Relaxed point defects in MoGeSi (P4/nmm)

Each is one defect in a periodic cell, named by the atoms that it adds and removes. Nearby atoms may have rearranged, and its site needn't be the most stable one. Unless it was free, the lattice is the bulk crystal's, which may come from another functional.

One interstitial H atom (Ge16HMo16Si16), relaxed in r2SCAN with the lattice free:
49
Lattice="-6.861 -6.8534 0 -6.861 6.8534 0 0 6.8534 -7.6836" pbc="T T T"
Si -5.998 2.557 -7.682
Si -7.715 4.271 -7.682
Si -4.285 4.271 -7.68
Si -9.433 5.985 -7.682
Si -11.146 7.698 -7.682
Si -7.718 7.698 -7.68
Si -4.285 7.698 -7.651
Si -0.852 7.698 -7.68
Si -9.433 9.411 -7.682
Si -7.715 11.125 -7.682
Si -4.285 11.124 -7.68
Si -5.998 12.838 -7.682
Mo -6.002 0.844 -5.793
Mo -9.432 4.27 -5.799
Mo -5.999 4.273 -5.799
Mo -2.571 4.273 -5.799
Mo -9.429 7.698 -5.793
Mo -6.002 7.698 -5.794
Mo -2.568 7.698 -5.794
Mo -5.999 11.123 -5.799
Ge -7.727 -0.886 -4.658
Ge -7.727 2.575 -4.658
Ge -4.285 2.58 -4.659
Ge -11.146 5.962 -4.659
Ge -7.704 5.967 -4.658
Ge -7.704 9.428 -4.658
Ge -11.146 2.558 -4.64
Ge -4.285 5.984 -4.64
Ge -6.147 0.844 -3.105
Ge -2.423 0.844 -3.105
Ge -6 -2.582 -3.043
Ge -9.445 0.844 -3.039
Ge -9.431 4.271 -3.043
Ge -6 4.271 -3.043
Ge -2.57 4.271 -3.043
Ge -5.986 7.698 -3.039
H -4.285 0.844 -2.665
Mo -7.711 -4.292 -1.886
Mo -11.146 -0.875 -1.885
Mo -7.72 -0.872 -1.886
Mo -4.285 -0.865 -1.889
Mo -11.146 2.564 -1.885
Mo -7.72 2.561 -1.886
Mo -4.285 2.554 -1.889
Mo -7.711 5.981 -1.886
Si -6.002 -0.868 -0.002
Si -2.568 -0.868 -0.002
Si -6.002 2.557 -0.002
Si -2.568 2.557 -0.002
